Relaxed structures from a DFT study of Si on Al's site next to Si on Al's site in AlN (P63mc)

They can include metastable forms and reference structures, such as a clean host or a free molecule. Learned potentials proposed many of the starting structures, and made any amorphous part.

A periodic cell (Al78N80Si2, charge +2), relaxed in HSE06:
160
Lattice="-12.419 0 0 6.2095 -5.3776 9.9362 -1.5524 13.4439 0" pbc="T T T"
Al -12.437 1.79 0.009
Al -9.297 1.788 0.007
Al -6.204 1.799 0.003
Al -3.113 1.797 0.003
Al -10.867 4.481 0.003
Al -4.657 4.485 0.003
Al -1.551 4.477 0.002
Al -12.419 7.159 0.002
Al -6.211 7.169 0
Al -3.101 7.169 0.003
Al -10.878 9.847 0.01
Al -1.542 9.833 0.001
Al -7.764 9.859 0.003
Al -4.663 9.855 0.007
Al -9.308 12.568 0.004
Al -3.126 12.571 0
N -10.883 -0.906 1.756
N -7.77 -0.896 1.889
N -4.657 -0.898 1.893
N -1.543 -0.901 1.877
N -9.32 1.785 1.893
N -6.211 1.793 1.901
N -3.103 1.789 1.896
N 0 1.786 1.89
N -10.867 4.48 1.902
N -7.766 4.475 1.896
N -4.657 4.482 1.904
N -1.551 4.479 1.898
N -9.32 7.174 1.896
N -6.209 7.171 1.901
N -3.102 7.175 1.9
N 0 7.172 1.899
N -10.87 9.862 1.894
N -7.765 9.859 1.901
N -4.657 9.859 1.899
N -1.55 9.871 1.878
Al -10.871 0.91 2.472
Al -7.759 0.899 2.488
Al -4.658 0.897 2.485
Al -1.557 0.898 2.487
Al -9.316 3.586 2.486
Al -6.21 3.587 2.485
Al -3.105 3.584 2.485
Al -0.002 3.587 2.485
Al -10.867 6.274 2.486
Al -7.766 6.272 2.459
Al -4.655 6.275 2.482
Al -1.552 6.272 2.486
Al -9.312 8.96 2.486
Al -6.211 8.963 2.483
Al -3.108 8.963 2.485
Al -0.002 8.959 2.486
Al -10.857 11.643 2.471
Al -4.662 11.65 2.484
Al -1.569 11.644 2.483
Al -7.761 11.651 2.483
N -9.327 -1.787 4.358
N -6.214 -1.792 4.38
N -3.103 -1.793 4.381
N 0.01 -1.785 4.363
N -7.764 0.896 4.38
N -4.66 0.899 4.383
N -1.553 0.892 4.378
N 1.554 0.883 4.359
N -9.309 3.588 4.394
N -6.217 3.594 4.398
N -3.106 3.585 4.384
N 0.001 3.58 4.38
N -7.766 6.274 4.363
N -4.661 6.279 4.394
N -1.552 6.275 4.388
N 1.56 6.277 4.396
N -9.315 8.957 4.396
N -6.212 8.959 4.393
N -3.102 8.968 4.383
N -0.002 8.965 4.378
Al -7.764 4.496 4.944
Al -9.303 7.163 4.945
Al -6.222 7.163 4.921
Al -7.766 -0.894 4.963
Al -4.659 -0.893 4.965
Al -1.553 -0.895 4.969
Al 1.553 -0.895 4.981
Al -9.314 1.789 4.963
Al -6.212 1.793 4.965
Al -3.106 1.792 4.968
Al -0.001 1.787 4.965
Al -4.653 4.48 4.964
Al -1.552 4.478 4.966
Al 1.547 4.478 4.965
Al -3.103 7.174 4.964
Al 0 7.172 4.966
Al -7.763 9.865 4.964
Al -4.656 9.86 4.964
Al -1.55 9.863 4.967
Al 1.547 9.861 4.961
N -6.204 -3.59 6.873
N -3.121 -3.608 6.873
N 0.001 -3.584 6.863
N 3.116 -3.6 6.86
N -7.764 -0.898 6.862
N -4.66 -0.894 6.863
N -1.554 -0.905 6.865
N 1.558 -0.896 6.868
N -6.221 1.812 6.866
N -3.106 1.795 6.867
N 0.003 1.787 6.862
N 3.113 1.812 6.864
N -4.659 4.491 6.874
N -1.551 4.483 6.864
N 1.553 4.481 6.864
N -7.759 4.604 6.911
N -9.208 7.113 6.911
N -6.301 7.117 6.876
N -3.126 7.17 6.875
N 0.018 7.17 6.869
Al -6.209 -1.785 7.449
Al -3.111 -1.794 7.447
Al -4.66 0.901 7.449
Al -3.098 3.584 7.448
Al -0.005 3.579 7.45
Si -7.744 6.285 7.441
Al -4.666 6.267 7.431
Al -1.551 6.272 7.446
Al -6.223 8.958 7.432
Al 0.001 -1.79 7.458
Al 3.108 -1.796 7.457
Al -7.764 0.896 7.452
Al -1.553 0.893 7.451
Al 1.556 0.9 7.457
Al -6.194 3.59 7.457
Al 3.087 3.594 7.457
Al 1.55 6.254 7.456
Al -3.1 8.968 7.45
Al 0.001 8.965 7.453
Al 3.115 8.975 7.455
N -1.553 -4.48 9.347
N 1.552 -4.483 9.348
N 4.657 -4.485 9.342
N -6.201 -1.812 9.348
N -3.118 -1.813 9.347
N -4.66 0.896 9.347
N 4.658 0.894 9.349
N -6.211 3.589 9.345
N -3.118 3.605 9.348
N -0.002 3.588 9.349
N 3.115 3.604 9.346
N -7.668 6.33 9.268
N -1.57 6.276 9.345
N 1.568 6.273 9.345
N -4.66 -4.594 9.367
N -0.001 -1.79 9.352
N 3.106 -1.795 9.35
N -1.558 0.897 9.352
N 1.556 0.903 9.352
N -4.756 6.33 9.367
Al -1.557 -0.901 9.933
Al -3.111 1.797 9.932
Si -6.197 7.179 9.924
Al -0.005 7.172 9.934

A periodic cell (Al78N80Si2), relaxed in HSE06:
160
Lattice="-12.419 0 0 6.2095 -5.3776 9.9362 -1.5524 13.4439 0" pbc="T T T"
Al -12.441 1.77 0
Al -3.101 1.791 0.004
Al -10.852 4.446 0.005
Al -4.647 4.495 0.001
Al -7.791 9.889 0.003
Al -6.244 12.558 0.001
Al -9.247 1.658 0.06
Al -9.402 12.676 0.058
Si -11.79 12.91 0.222
N -10.858 -0.891 1.866
N -4.644 -0.892 1.901
N -1.543 -0.898 1.869
N -6.198 1.799 1.903
N -3.096 1.792 1.903
N 0.011 1.787 1.901
N -10.867 4.488 1.909
N -7.755 4.489 1.898
N -4.65 4.484 1.903
N -1.547 4.48 1.898
N -9.322 7.175 1.893
N -6.207 7.172 1.89
N -3.104 7.17 1.898
N -0.003 7.173 1.895
N -10.867 9.872 1.894
N -7.76 9.857 1.905
N -4.659 9.859 1.893
N -1.552 9.868 1.868
N -7.711 -0.902 1.973
N -9.295 1.841 1.977
Al -1.554 11.654 2.444
Al -10.845 0.93 2.517
Al -7.752 0.902 2.512
Al -4.651 0.897 2.49
Al -1.545 0.889 2.48
Al -9.308 3.616 2.505
Al -6.208 3.589 2.483
Al -3.099 3.584 2.484
Al 0.003 3.585 2.486
Al -10.873 6.279 2.483
Al -7.763 6.28 2.455
Al -4.658 6.277 2.479
Al -1.553 6.273 2.482
Al -9.316 8.966 2.477
Al -6.209 8.961 2.475
Al -3.102 8.967 2.467
Al -0.003 8.969 2.467
Al -7.731 11.647 2.503
Al -10.827 11.655 2.512
Al -4.647 11.654 2.471
N 0.011 -1.779 4.349
N -7.772 6.276 4.348
N -9.313 -1.792 4.395
N -6.192 -1.798 4.401
N -3.097 -1.796 4.373
N -7.754 0.902 4.408
N -4.654 0.896 4.391
N -1.55 0.891 4.382
N 1.555 0.9 4.4
N -9.312 3.609 4.412
N -6.217 3.59 4.388
N -3.102 3.584 4.382
N -0.003 3.586 4.388
N -4.669 6.276 4.384
N -1.558 6.276 4.38
N 1.548 6.282 4.39
N -9.317 8.958 4.381
N -6.212 8.951 4.381
N -3.1 8.967 4.366
N 0.002 8.964 4.363
Al -9.308 7.164 4.944
Al -6.235 7.158 4.938
Al -1.544 9.871 4.939
Al -7.748 -0.896 4.97
Al -4.643 -0.9 4.979
Al -1.547 -0.903 4.967
Al 1.554 -0.895 4.977
Al -9.306 1.805 4.97
Al -6.204 1.795 4.976
Al -3.101 1.79 4.97
Al -0.005 1.794 4.977
Al -7.761 4.503 4.953
Al -4.655 4.477 4.956
Al -1.556 4.487 4.974
Al 1.544 4.488 4.976
Al -3.112 7.175 4.958
Al -0.01 7.177 4.967
Al -7.763 9.857 4.961
Al -4.657 9.855 4.956
Al 1.55 9.854 4.965
N 0.021 -3.571 6.822
N -4.663 4.47 6.847
N -6.219 -3.588 6.85
N -3.127 -3.62 6.852
N 3.116 -3.603 6.86
N -7.758 -0.899 6.869
N -4.648 -0.905 6.877
N -1.557 -0.914 6.868
N 1.561 -0.892 6.868
N -6.214 1.805 6.872
N -3.105 1.79 6.869
N -0.006 1.793 6.874
N 3.113 1.814 6.869
N -1.564 4.494 6.873
N 1.542 4.486 6.872
N -7.764 4.581 6.879
N -9.238 7.118 6.874
N -6.331 7.1 6.864
N -3.145 7.171 6.853
N -0.005 7.173 6.867
Al -4.696 6.252 7.429
Al -6.247 8.939 7.432
Al -3.083 8.978 7.422
Al -6.206 -1.798 7.453
Al -3.107 -1.829 7.478
Al 0.007 -1.793 7.454
Al 3.111 -1.799 7.453
Al -7.763 0.895 7.453
Al -4.657 0.89 7.458
Al -1.558 0.883 7.457
Al 1.556 0.904 7.453
Al -6.204 3.593 7.459
Al -3.11 3.584 7.454
Al -0.017 3.59 7.46
Al 3.089 3.601 7.464
Si -7.786 6.265 7.494
Al -1.585 6.291 7.477
Al 1.539 6.266 7.467
Al -0.002 8.968 7.453
Al 3.115 8.962 7.458
N -7.88 6.211 9.198
N -4.739 -4.521 9.299
N 1.573 -4.472 9.346
N 4.64 -4.488 9.342
N -1.427 -4.404 9.269
N 0.021 -1.766 9.35
N 1.551 0.905 9.349
N 4.652 0.885 9.35
N -6.23 3.562 9.344
N 3.088 3.573 9.35
N -4.737 6.219 9.296
N 1.515 6.279 9.35
N -3.101 -1.855 9.374
N -6.208 -1.812 9.353
N 3.109 -1.793 9.351
N -4.66 0.876 9.354
N -1.562 0.886 9.354
N -3.126 3.588 9.351
N -0.025 3.595 9.354
N -1.613 6.31 9.372
Al 0.048 -3.552 9.932
Al -1.56 -0.92 9.934
Al 4.663 -0.905 9.935
Al -6.215 1.775 9.933
Al -3.114 1.789 9.93
Al -0.01 1.796 9.928
Al 3.103 1.79 9.935
Al -4.691 4.467 9.932
Al 1.537 4.485 9.931
Al 4.647 4.497 9.903
Al 3.104 7.157 9.903

A periodic cell (Al78N80Si2, charge +2), relaxed in DD-r2SCAN (23.6% exact exchange):
160
Lattice="-12.3744 0 0 6.1872 -5.3583 9.9012 -1.5468 13.3956 0" pbc="T T T"
Al -12.392 1.784 0.009
Al -9.263 1.782 0.007
Al -6.182 1.792 0.004
Al -3.102 1.791 0.004
Al -10.828 4.465 0.003
Al -4.64 4.469 0.004
Al -1.546 4.461 0.002
Al -12.375 7.134 0.003
Al -6.188 7.144 0
Al -3.09 7.143 0.003
Al -10.838 9.811 0.01
Al -7.736 9.823 0.003
Al -4.646 9.82 0.007
Al -1.536 9.797 0.002
Al -9.274 12.523 0.005
Al -3.115 12.526 0.001
N -10.843 -0.902 1.751
N -7.743 -0.893 1.883
N -4.64 -0.894 1.887
N -1.537 -0.898 1.871
N -9.286 1.779 1.887
N -6.189 1.787 1.894
N -3.092 1.783 1.89
N 0 1.779 1.884
N -10.828 4.464 1.896
N -7.738 4.46 1.89
N -4.641 4.466 1.897
N -1.545 4.463 1.892
N -9.286 7.148 1.889
N -6.187 7.145 1.895
N -3.091 7.149 1.893
N 0 7.146 1.893
N -10.831 9.827 1.887
N -7.737 9.824 1.895
N -4.64 9.824 1.893
N -1.545 9.836 1.872
Al -10.832 0.907 2.465
Al -7.731 0.896 2.479
Al -4.641 0.894 2.477
Al -1.552 0.895 2.479
Al -9.282 3.574 2.477
Al -6.188 3.574 2.477
Al -3.093 3.572 2.477
Al -0.002 3.574 2.476
Al -7.738 6.25 2.451
Al -1.547 6.249 2.478
Al -10.828 6.252 2.477
Al -4.638 6.252 2.473
Al -9.279 8.928 2.477
Al -6.189 8.931 2.474
Al -3.097 8.931 2.476
Al -0.001 8.926 2.478
Al -10.817 11.601 2.463
Al -7.733 11.61 2.475
Al -4.645 11.608 2.476
Al -1.564 11.602 2.475
N -9.294 -1.781 4.344
N 0.01 -1.778 4.348
N 1.548 0.88 4.345
N -7.738 6.251 4.348
N -6.192 -1.786 4.365
N -3.092 -1.787 4.365
N -7.736 0.893 4.365
N -4.643 0.896 4.368
N -1.548 0.889 4.363
N -9.275 3.575 4.378
N -6.195 3.581 4.382
N -3.095 3.573 4.369
N 0.002 3.567 4.365
N -4.644 6.256 4.378
N -1.546 6.253 4.373
N 1.554 6.255 4.381
N -9.282 8.925 4.38
N -6.189 8.927 4.377
N -3.09 8.936 4.367
N -0.002 8.933 4.363
Al -7.738 -0.891 4.946
Al -4.642 -0.889 4.948
Al -9.28 1.783 4.946
Al -6.189 1.787 4.948
Al -0.001 1.781 4.948
Al -7.736 4.48 4.927
Al -4.636 4.464 4.947
Al -1.546 4.463 4.949
Al 1.542 4.462 4.948
Al -9.269 7.137 4.927
Al -6.2 7.138 4.904
Al -3.091 7.148 4.947
Al 0 7.146 4.949
Al -7.735 9.83 4.947
Al -4.639 9.824 4.947
Al -1.544 9.827 4.95
Al 1.542 9.825 4.944
Al -1.547 -0.892 4.952
Al 1.547 -0.892 4.964
Al -3.095 1.785 4.951
N -6.182 -3.577 6.849
N -3.11 -3.594 6.849
N 0.001 -3.571 6.839
N 3.105 -3.587 6.837
N -7.736 -0.895 6.838
N -4.644 -0.891 6.839
N -1.549 -0.902 6.842
N 1.552 -0.893 6.844
N -6.199 1.806 6.842
N -3.095 1.788 6.843
N 0.003 1.781 6.838
N 3.102 1.806 6.84
N -1.546 4.467 6.841
N 1.547 4.466 6.84
N 0.018 7.145 6.845
N -4.642 4.475 6.85
N -7.732 4.588 6.887
N -9.175 7.087 6.886
N -6.279 7.092 6.852
N -3.115 7.144 6.851
Al -6.187 -1.778 7.423
Al -3.1 -1.788 7.422
Al 0.001 -1.784 7.432
Al 3.096 -1.789 7.431
Al -7.736 0.893 7.426
Al -4.643 0.897 7.423
Al -1.548 0.89 7.425
Al 1.55 0.897 7.431
Al -6.172 3.577 7.431
Al -3.087 3.572 7.422
Al -0.005 3.566 7.424
Al 3.076 3.581 7.431
Al -4.649 6.245 7.405
Al -1.546 6.25 7.42
Al 1.544 6.232 7.431
Si -7.717 6.262 7.415
Al -6.2 8.926 7.406
Al -3.089 8.936 7.425
Al 0.001 8.933 7.427
Al 3.104 8.943 7.429
N -7.64 6.307 9.237
N -4.643 -4.578 9.335
N -1.548 -4.464 9.314
N 1.546 -4.467 9.316
N 4.641 -4.469 9.31
N -6.179 -1.805 9.316
N -3.106 -1.806 9.314
N -0.001 -1.784 9.319
N 3.095 -1.788 9.318
N -4.643 0.892 9.315
N -1.553 0.894 9.319
N 1.551 0.9 9.319
N 4.642 0.891 9.316
N -6.189 3.576 9.313
N -3.107 3.592 9.315
N -0.001 3.576 9.317
N 3.104 3.592 9.313
N -4.739 6.307 9.335
N -1.564 6.253 9.313
N 1.563 6.25 9.312
Al -1.551 -0.897 9.898
Al -3.099 1.79 9.897
Al -0.005 7.146 9.9
Si -6.174 7.153 9.891

A periodic cell (Al78N80Si2), relaxed in DD-r2SCAN (23.6% exact exchange):
160
Lattice="-12.3744 0 0 6.1872 -5.3583 9.9012 -1.5468 13.3956 0" pbc="T T T"
Al -12.398 1.763 0.002
Al -3.091 1.784 0.005
Al -10.814 4.429 0.006
Al -4.632 4.478 0.002
Al -1.542 4.456 0
Al -3.097 7.142 0
Al -7.765 9.853 0.004
Al -6.223 12.512 0.003
Al -9.215 1.649 0.061
Al -9.371 12.632 0.059
Si -11.749 12.864 0.221
N -10.819 -0.887 1.859
N -4.629 -0.889 1.896
N -1.539 -0.895 1.863
N -6.177 1.793 1.898
N -3.086 1.785 1.897
N 0.01 1.78 1.895
N -10.83 4.471 1.903
N -7.729 4.472 1.893
N -4.635 4.468 1.898
N -1.544 4.463 1.893
N -9.29 7.149 1.888
N -6.186 7.146 1.885
N -3.094 7.144 1.892
N -0.005 7.147 1.889
N -10.83 9.836 1.889
N -7.734 9.822 1.899
N -4.643 9.824 1.888
N -1.548 9.833 1.863
N -7.685 -0.898 1.969
N -9.263 1.834 1.972
Al -7.737 6.257 2.448
Al -1.548 11.613 2.435
Al -10.808 0.927 2.51
Al -7.725 0.899 2.506
Al -4.636 0.893 2.482
Al -1.541 0.886 2.473
Al -9.276 3.602 2.497
Al -6.187 3.576 2.475
Al -3.089 3.571 2.476
Al 0.001 3.572 2.479
Al -10.835 6.256 2.475
Al -4.643 6.254 2.472
Al -1.549 6.251 2.474
Al -9.284 8.934 2.469
Al -6.188 8.929 2.468
Al -3.093 8.935 2.459
Al -0.005 8.937 2.46
Al -10.789 11.612 2.505
Al -7.705 11.605 2.495
Al -4.632 11.612 2.464
N 0.01 -1.773 4.334
N -7.746 6.253 4.334
N 0.001 8.931 4.349
N -9.281 -1.786 4.381
N -6.171 -1.792 4.387
N -3.087 -1.79 4.359
N -7.727 0.899 4.395
N -4.639 0.892 4.377
N -1.546 0.888 4.368
N 1.548 0.896 4.386
N -9.281 3.595 4.397
N -6.196 3.577 4.374
N -3.093 3.571 4.368
N -0.004 3.573 4.374
N -4.654 6.253 4.37
N -1.554 6.253 4.366
N 1.541 6.259 4.376
N -9.285 8.925 4.367
N -6.191 8.919 4.367
N -3.091 8.935 4.352
Al -1.543 -0.9 4.95
Al -7.735 4.487 4.936
Al -4.64 4.461 4.941
Al -9.277 7.138 4.928
Al -6.214 7.132 4.922
Al -3.102 7.149 4.942
Al -7.736 9.822 4.945
Al -4.642 9.819 4.94
Al -1.54 9.835 4.923
Al 1.543 9.818 4.949
Al -7.722 -0.893 4.954
Al -4.628 -0.897 4.963
Al 1.547 -0.892 4.961
Al -9.274 1.799 4.954
Al -6.183 1.789 4.96
Al -3.091 1.784 4.954
Al -0.006 1.787 4.961
Al -1.552 4.471 4.958
Al 1.537 4.472 4.96
Al -0.012 7.15 4.951
N -6.199 -3.576 6.827
N -3.117 -3.608 6.828
N 0.019 -3.558 6.799
N 3.103 -3.59 6.837
N -7.731 -0.896 6.847
N -1.552 -0.911 6.845
N 1.553 -0.889 6.845
N -6.194 1.798 6.849
N -3.096 1.783 6.846
N 3.1 1.807 6.846
N -4.649 4.454 6.824
N -1.56 4.477 6.85
N 1.534 4.469 6.849
N -9.207 7.092 6.85
N -6.311 7.075 6.841
N -3.136 7.145 6.829
N -0.007 7.147 6.844
N -4.633 -0.902 6.854
N -0.007 1.786 6.851
N -7.738 4.564 6.855
Al -6.185 -1.792 7.429
Al 0.005 -1.787 7.429
Al 3.098 -1.793 7.428
Al -7.737 0.892 7.428
Al -4.642 0.886 7.433
Al -1.554 0.88 7.432
Al 1.549 0.901 7.429
Al -6.184 3.579 7.433
Al -3.101 3.571 7.429
Al -0.019 3.577 7.435
Al 3.076 3.587 7.439
Al -4.681 6.229 7.404
Al 1.531 6.243 7.442
Al -6.226 8.907 7.407
Al -3.073 8.946 7.397
Al -0.004 8.935 7.427
Al 3.102 8.929 7.432
Al -3.097 -1.823 7.453
Si -7.76 6.242 7.469
Al -1.581 6.268 7.452
N -1.422 -4.388 9.236
N -7.858 6.186 9.165
N -4.724 -4.506 9.267
N 1.567 -4.456 9.315
N 4.622 -4.472 9.31
N -6.187 -1.807 9.321
N -3.091 -1.849 9.342
N 0.02 -1.76 9.318
N 3.096 -1.787 9.319
N -4.645 0.872 9.322
N -1.558 0.882 9.322
N 1.544 0.901 9.317
N 4.634 0.882 9.318
N -6.209 3.549 9.312
N -3.116 3.574 9.319
N -0.027 3.582 9.322
N 3.075 3.56 9.318
N -4.723 6.196 9.264
N -1.609 6.287 9.34
N 1.508 6.256 9.317
Al 0.046 -3.54 9.899
Al -1.556 -0.917 9.9
Al -6.194 1.768 9.899
Al -3.105 1.782 9.897
Al -0.011 1.789 9.894
Al -4.676 4.451 9.899
Al 1.53 4.468 9.897
Al 4.628 4.48 9.869
Al 3.091 7.132 9.87

A periodic cell (Al78N80Si2, charge +2), relaxed in r2SCAN:
160
Lattice="-12.4284 0 0 6.2142 -5.3816 9.9578 -1.5535 13.4541 0" pbc="T T T"
Al -12.447 1.792 0.011
Al -9.303 1.791 0.009
Al -6.209 1.8 0.005
Al -3.116 1.799 0.005
Al -10.875 4.485 0.004
Al -4.66 4.488 0.004
Al -1.553 4.481 0.003
Al -12.429 7.165 0.004
Al -6.216 7.175 0.001
Al -3.104 7.174 0.004
Al -1.543 9.839 0.003
Al -10.886 9.854 0.012
Al -7.77 9.866 0.004
Al -4.666 9.863 0.008
Al -9.314 12.578 0.006
Al -6.219 12.559 0
Al -3.129 12.58 0.002
N -10.89 -0.906 1.761
N -7.776 -0.896 1.893
N -4.661 -0.898 1.897
N -1.545 -0.901 1.881
N -9.327 1.787 1.897
N -6.216 1.795 1.904
N -3.106 1.791 1.9
N 0 1.788 1.894
N -10.875 4.484 1.906
N -7.772 4.479 1.9
N -4.661 4.485 1.907
N -1.552 4.483 1.902
N -9.326 7.179 1.899
N -6.213 7.176 1.904
N -3.104 7.18 1.903
N 0 7.177 1.903
N -10.878 9.869 1.898
N -7.771 9.867 1.905
N -4.661 9.867 1.903
N -1.552 9.878 1.882
Al -10.879 0.912 2.48
Al -7.765 0.9 2.495
Al -4.662 0.898 2.492
Al -1.559 0.899 2.494
Al -9.322 3.59 2.492
Al -6.215 3.59 2.492
Al -3.107 3.587 2.492
Al -0.002 3.59 2.492
Al -10.875 6.279 2.492
Al -7.771 6.277 2.466
Al -4.659 6.279 2.488
Al -1.554 6.277 2.493
Al -9.319 8.967 2.492
Al -6.216 8.97 2.489
Al -3.11 8.969 2.491
Al -0.001 8.965 2.493
Al -10.864 11.652 2.478
Al -7.767 11.66 2.49
Al -4.665 11.659 2.491
Al -1.571 11.652 2.489
N -9.334 -1.789 4.368
N -6.219 -1.794 4.389
N -3.106 -1.794 4.39
N 0.01 -1.786 4.371
N -7.769 0.897 4.389
N -4.664 0.9 4.392
N -1.555 0.894 4.387
N 1.555 0.884 4.369
N -9.316 3.59 4.402
N -6.222 3.596 4.406
N -3.109 3.588 4.393
N 0.002 3.583 4.389
N -7.771 6.278 4.372
N -4.665 6.283 4.402
N -1.553 6.28 4.397
N 1.561 6.282 4.405
N -9.322 8.964 4.404
N -6.217 8.966 4.401
N -3.104 8.974 4.391
N -0.002 8.971 4.387
Al -6.227 7.169 4.933
Al -7.771 -0.895 4.975
Al -4.662 -0.893 4.977
Al -1.554 -0.896 4.981
Al 1.554 -0.896 4.992
Al -9.32 1.791 4.975
Al -6.216 1.795 4.977
Al -3.108 1.793 4.98
Al -0.001 1.789 4.977
Al -7.77 4.5 4.956
Al -4.657 4.484 4.976
Al -1.553 4.482 4.978
Al 1.549 4.481 4.977
Al -9.31 7.168 4.956
Al -3.105 7.179 4.976
Al 0 7.177 4.978
Al -7.768 9.872 4.976
Al -4.66 9.867 4.976
Al -1.551 9.87 4.979
Al 1.548 9.868 4.973
N -6.209 -3.593 6.887
N -3.123 -3.61 6.887
N 0.001 -3.587 6.877
N 3.118 -3.602 6.875
N -7.77 -0.898 6.876
N -4.664 -0.895 6.878
N -1.555 -0.906 6.879
N 1.559 -0.897 6.882
N -6.226 1.814 6.88
N -3.108 1.796 6.882
N 0.003 1.789 6.876
N 3.115 1.814 6.878
N -4.662 4.494 6.888
N -1.552 4.487 6.879
N 1.554 4.485 6.878
N -7.765 4.606 6.924
N -9.216 7.118 6.924
N -6.305 7.123 6.89
N -3.128 7.175 6.889
N 0.018 7.176 6.883
Al -4.669 6.271 7.449
Al -6.227 8.966 7.45
Al -6.214 -1.786 7.466
Al -3.114 -1.796 7.465
Al 0.001 -1.791 7.475
Al 3.11 -1.797 7.474
Al -7.769 0.897 7.47
Al -4.663 0.901 7.466
Al -1.555 0.894 7.468
Al 1.557 0.901 7.474
Al -6.198 3.592 7.475
Al -3.101 3.587 7.466
Al -0.005 3.582 7.467
Al 3.09 3.596 7.475
Si -7.75 6.289 7.457
Al -1.552 6.277 7.463
Al 1.551 6.259 7.474
Al -3.103 8.975 7.468
Al 0.001 8.972 7.471
Al 3.117 8.983 7.473
N -7.675 6.334 9.29
N -4.663 -4.596 9.387
N -1.554 -4.483 9.367
N 1.553 -4.486 9.368
N 4.661 -4.488 9.362
N -6.206 -1.813 9.368
N -3.12 -1.814 9.366
N 0 -1.792 9.371
N 3.108 -1.796 9.37
N -4.664 0.896 9.367
N -1.559 0.897 9.371
N 1.557 0.903 9.371
N 4.662 0.895 9.369
N -6.216 3.591 9.366
N -3.12 3.608 9.368
N -0.002 3.591 9.369
N 3.117 3.607 9.366
N -4.758 6.334 9.388
N -1.571 6.281 9.365
N 1.569 6.278 9.365
Si -6.201 7.185 9.948
Al -1.558 -0.901 9.956
Al -3.113 1.798 9.955

A periodic cell (Al78N80Si2), relaxed in r2SCAN:
160
Lattice="-12.4284 0 0 6.2142 -5.3816 9.9578 -1.5535 13.4541 0" pbc="T T T"
Al -12.453 1.771 0.002
Al -3.105 1.792 0.006
Al -10.861 4.449 0.007
Al -7.777 4.461 0
Al -4.653 4.498 0.003
Al -1.549 4.476 0.001
Al -12.436 7.158 -0.001
Al -3.111 7.173 0.001
Al -7.799 9.896 0.005
Al -6.25 12.567 0.004
Al -9.256 1.658 0.063
Al -9.411 12.686 0.061
Si -11.798 12.921 0.224
N -10.866 -0.891 1.873
N -4.649 -0.893 1.906
N -1.546 -0.899 1.873
N -6.203 1.801 1.907
N -3.099 1.793 1.907
N 0.01 1.788 1.905
N -10.877 4.491 1.913
N -7.762 4.492 1.902
N -4.655 4.488 1.907
N -1.55 4.483 1.902
N -9.33 7.18 1.897
N -6.213 7.177 1.895
N -3.108 7.175 1.902
N -0.005 7.178 1.899
N -10.877 9.879 1.898
N -7.768 9.865 1.909
N -4.664 9.867 1.898
N -1.555 9.876 1.872
N -7.718 -0.901 1.979
N -9.302 1.842 1.982
Al -10.854 0.932 2.524
Al -7.758 0.903 2.522
Al -4.656 0.897 2.497
Al -1.547 0.89 2.488
Al -9.316 3.618 2.512
Al -6.214 3.592 2.49
Al -3.102 3.586 2.491
Al 0.001 3.587 2.494
Al -10.883 6.284 2.49
Al -7.771 6.284 2.463
Al -4.663 6.281 2.487
Al -1.556 6.278 2.489
Al -9.324 8.973 2.484
Al -6.215 8.968 2.483
Al -3.106 8.974 2.474
Al -0.005 8.976 2.475
Al -10.836 11.663 2.52
Al -7.738 11.656 2.51
Al -4.652 11.663 2.479
Al -1.556 11.663 2.452
N -9.321 -1.794 4.405
N -6.198 -1.799 4.411
N -3.101 -1.797 4.383
N 0.009 -1.781 4.359
N -7.761 0.903 4.419
N -4.659 0.896 4.401
N -1.552 0.892 4.391
N 1.555 0.901 4.41
N -9.321 3.611 4.421
N -6.223 3.593 4.397
N -3.106 3.587 4.391
N -0.004 3.589 4.398
N -7.779 6.28 4.358
N -4.675 6.281 4.394
N -1.561 6.281 4.39
N 1.547 6.286 4.399
N -9.325 8.964 4.39
N -6.218 8.958 4.391
N -3.104 8.974 4.376
N 0 8.97 4.373
Al -7.756 -0.897 4.984
Al -4.648 -0.901 4.992
Al -1.55 -0.904 4.979
Al 1.554 -0.896 4.989
Al -9.315 1.807 4.984
Al -6.209 1.797 4.989
Al -3.105 1.792 4.983
Al -0.006 1.795 4.99
Al -7.768 4.506 4.965
Al -4.66 4.48 4.969
Al -1.559 4.49 4.987
Al 1.544 4.491 4.989
Al -9.317 7.17 4.956
Al -6.241 7.163 4.951
Al -3.116 7.18 4.972
Al -0.011 7.182 4.98
Al -7.77 9.865 4.974
Al -4.663 9.862 4.97
Al -1.547 9.878 4.952
Al 1.549 9.861 4.978
N 0.019 -3.575 6.838
N -6.226 -3.591 6.865
N -3.131 -3.623 6.867
N 3.116 -3.606 6.875
N -7.765 -0.899 6.885
N -4.654 -0.906 6.892
N -1.559 -0.915 6.883
N 1.56 -0.894 6.883
N -6.221 1.805 6.888
N -3.109 1.791 6.884
N -0.007 1.794 6.889
N 3.114 1.814 6.885
N -4.668 4.473 6.861
N -1.567 4.497 6.888
N 1.541 4.488 6.887
N -7.771 4.582 6.893
N -9.248 7.124 6.888
N -6.337 7.106 6.88
N -3.149 7.176 6.868
N -0.007 7.178 6.882
Al -4.701 6.256 7.447
Al -6.254 8.946 7.45
Al -3.087 8.985 7.441
Al -6.212 -1.8 7.472
Al -3.111 -1.83 7.497
Al 0.005 -1.795 7.472
Al 3.111 -1.801 7.471
Al -7.771 0.896 7.472
Al -4.662 0.89 7.476
Al -1.561 0.884 7.475
Al 1.555 0.904 7.472
Al -6.211 3.595 7.477
Al -3.114 3.587 7.472
Al -0.019 3.592 7.479
Al 3.089 3.602 7.483
Si -7.794 6.268 7.512
Al -1.588 6.295 7.496
Al 1.537 6.27 7.485
Al -0.004 8.974 7.471
Al 3.116 8.969 7.476
N -7.893 6.213 9.217
N -4.744 -4.524 9.318
N -1.43 -4.408 9.29
N -4.742 6.222 9.315
N 1.573 -4.476 9.367
N 4.642 -4.491 9.363
N -3.105 -1.857 9.394
N -6.214 -1.814 9.373
N 0.019 -1.768 9.37
N 3.109 -1.795 9.371
N -4.665 0.876 9.374
N -1.565 0.887 9.374
N 1.55 0.905 9.369
N 4.654 0.886 9.37
N -6.237 3.565 9.365
N -3.13 3.59 9.371
N -0.027 3.597 9.374
N 3.088 3.575 9.37
N -1.616 6.314 9.392
N 1.514 6.283 9.37
Al 4.648 4.499 9.926
Al 3.103 7.163 9.927
Al 0.046 -3.556 9.956
Al -3.118 1.79 9.954
Al -0.011 1.797 9.952
Al -4.696 4.47 9.955
Al 1.537 4.488 9.955
